Relaxed structures: Pm-3m PrHg(110) on P-43m Cu3NbSe4(110)

2 cells of PrHg(110) on 1 of Cu3NbSe4(110), with [1-10] along [001]; the film is strained by +3.9% and +3.9% in the plane and −3.9% along its normal. The learned potential PET-MAD placed the film on the substrate, for up to three pairs of terminations. DFT then relaxed up to 6 Å on each side of the interface, with the rest of the substrate held and the rest of the film rigid, and the same atoms of each slab alone.

The interface (18 Cu, 10 Hg, 6 Nb, 10 Pr and 24 Se atoms), relaxed in r2SCAN+rVV10:
68
Lattice="5.6223 0 0 0 7.9511 0 0 0 50.4" pbc="T T F"
Se 4.296 0.237 7.232
Cu 3.053 2.118 7.726
Cu 0.006 0.035 9.25
Se 1.396 5.998 9.203
Nb 2.812 7.944 9.202
Se 1.383 2.058 9.341
Se 4.225 3.978 11.217
Cu 2.759 5.951 11.198
Se 4.208 7.911 11.216
Cu 2.852 1.959 11.261
Se 1.397 1.975 13.213
Cu 0 3.976 13.213
Nb 2.811 3.976 13.213
Se 1.397 5.976 13.213
Se 4.226 0 15.189
Cu 2.811 1.988 15.201
Se 4.226 3.976 15.214
Cu 2.811 5.963 15.201
Cu 0 0 17.189
Nb 2.811 0 17.189
Se 1.397 2 17.189
Se 1.397 5.951 17.189
Se 4.226 0 19.189
Cu 2.811 1.988 19.177
Se 4.226 3.976 19.164
Cu 2.811 5.963 19.177
Se 1.397 1.975 21.164
Cu 0 3.976 21.164
Nb 2.811 3.976 21.164
Se 1.397 5.976 21.164
Se 4.226 0 23.14
Cu 2.811 1.988 23.152
Se 4.226 3.976 23.165
Cu 2.811 5.963 23.152
Cu 0 0 25.14
Nb 2.811 0 25.14
Se 1.397 2 25.14
Se 1.397 5.951 25.14
Se 4.189 3.89 27.002
Cu 2.771 1.941 27.15
Cu 2.892 5.912 27.076
Se 4.243 7.938 27.135
Cu 0.173 4.004 28.748
Nb 2.913 3.961 29.145
Se 1.564 6.035 29.08
Se 1.408 1.978 29.179
Se 4.646 4.637 30.758
Cu 2.803 6.188 31.157
Pr 0.09 2.171 32.027
Hg 2.989 0.376 32.626
Hg 2.599 3.99 32.749
Pr 0.184 6.34 32.718
Hg 5.491 0.533 35.016
Hg 5.409 4.091 35.017
Pr 2.714 2.19 35.199
Pr 2.833 6.23 35.206
Hg 2.865 0.295 37.732
Pr 0.054 2.283 37.732
Hg 2.865 4.271 37.732
Pr 0.054 6.258 37.732
Pr 2.868 2.283 40.395
Pr 2.868 6.258 40.395
Hg 0.056 0.295 40.468
Hg 0.056 4.271 40.468
Hg 2.864 0.295 43.028
Pr 0.057 2.279 43.03
Hg 2.864 4.271 43.028
Pr 0.057 6.255 43.03

The slab of P-43m Cu3NbSe4(110) alone (18 Cu, 6 Nb and 24 Se atoms), relaxed in r2SCAN+rVV10:
48
Lattice="5.6223 0 0 0 7.9511 0 0 0 38.4" pbc="T T F"
Se 4.296 0.237 7.254
Cu 3.053 2.118 7.747
Se 1.396 5.998 9.225
Nb 2.812 7.944 9.223
Cu 0.006 0.035 9.271
Se 1.383 2.058 9.363
Se 4.225 3.978 11.239
Cu 2.759 5.951 11.22
Se 4.208 7.911 11.238
Cu 2.852 1.959 11.283
Se 1.397 1.975 13.235
Cu 0 3.976 13.235
Nb 2.811 3.976 13.235
Se 1.397 5.976 13.235
Se 4.226 0 15.21
Cu 2.811 1.988 15.223
Se 4.226 3.976 15.235
Cu 2.811 5.963 15.223
Cu 0 0 17.211
Nb 2.811 0 17.211
Se 1.397 2 17.211
Se 1.397 5.951 17.211
Se 4.226 0 19.211
Cu 2.811 1.988 19.198
Se 4.226 3.976 19.186
Cu 2.811 5.963 19.198
Se 1.397 1.975 21.186
Cu 0 3.976 21.186
Nb 2.811 3.976 21.186
Se 1.397 5.976 21.186
Se 4.226 0 23.161
Cu 2.811 1.988 23.174
Se 4.226 3.976 23.186
Cu 2.811 5.963 23.174
Cu 0 0 25.162
Nb 2.811 0 25.162
Se 1.397 2 25.162
Se 1.397 5.951 25.162
Se 4.224 3.938 27.142
Cu 2.853 5.926 27.119
Se 4.224 0.002 27.159
Cu 2.765 1.981 27.179
Se 1.391 6.035 29.038
Cu 0.008 4.02 29.126
Se 1.395 2.022 29.173
Nb 2.821 3.967 29.162
Cu 2.999 6.046 30.705
Se 4.285 4.182 31.143

The strained slab of Pm-3m PrHg(110) alone (10 Hg and 10 Pr atoms), relaxed in r2SCAN+rVV10:
20
Lattice="5.6223 0 0 0 7.9511 0 0 0 24" pbc="T T F"
Hg 2.885 0.199 6.888
Pr 0.072 2.189 6.885
Hg 2.885 4.175 6.888
Pr 0.072 6.165 6.884
Hg 0.075 0.202 9.361
Pr 2.885 2.185 9.422
Hg 0.074 4.178 9.361
Pr 2.885 6.16 9.422
Hg 2.886 0.202 11.998
Pr 0.074 2.189 11.998
Hg 2.886 4.177 11.998
Pr 0.074 6.165 11.998
Hg 0.077 0.202 14.734
Pr 2.889 2.189 14.661
Hg 0.077 4.178 14.734
Pr 2.889 6.165 14.661
Hg 2.885 0.202 17.294
Pr 0.078 2.186 17.296
Hg 2.885 4.177 17.294
Pr 0.078 6.161 17.296
